Relaxed surfaces of Ti7VN8 (Fm-3m)

Miller indices refer to the conventional cell with roughly a = 8.4 Å. A slab's termination, or an adsorbate's site, needn't be the most stable one. Unless it was free, the lattice is the bulk crystal's, which may come from another functional.

A (100) slab (24 N, 21 Ti and 3 V atoms), relaxed in PBEsol with the first 16 atoms held:
48
Lattice="5.9219 0 0 0 5.9219 0 0 0 25.1725" pbc="T T F"
V 0 0 11.537
Ti 2.961 0 11.537
N 1.478 1.478 11.537
N 4.444 1.478 11.537
Ti 0 2.961 11.537
Ti 2.961 2.961 11.537
N 1.478 4.444 11.537
N 4.444 4.444 11.537
N 0 0 13.627
N 2.961 0 13.631
Ti 1.48 1.48 13.631
Ti 4.441 1.48 13.631
N 0 2.961 13.631
N 2.961 2.961 13.635
Ti 1.48 4.441 13.631
Ti 4.441 4.441 13.631
N 1.49 1.49 7.295
N 4.432 1.49 7.295
N 1.49 4.432 7.295
N 4.432 4.432 7.295
Ti 0 0 7.47
Ti 2.961 0 7.462
Ti 0 2.961 7.462
V 2.961 2.961 7.555
N 0 0 9.436
N 2.961 0 9.435
N 0 2.961 9.435
Ti 1.486 1.486 9.467
Ti 4.436 1.486 9.467
N 2.961 2.961 9.471
Ti 1.486 4.436 9.467
Ti 4.436 4.436 9.467
Ti 0 0 15.685
Ti 2.961 0 15.698
N 1.486 1.486 15.731
N 4.436 1.486 15.731
Ti 0 2.961 15.698
V 2.961 2.961 15.717
N 1.486 4.436 15.731
N 4.436 4.436 15.731
Ti 1.49 1.49 17.692
Ti 4.432 1.49 17.692
Ti 1.49 4.432 17.692
Ti 4.432 4.432 17.692
N 0 0 17.862
N 2.961 0 17.867
N 0 2.961 17.867
N 2.961 2.961 17.896
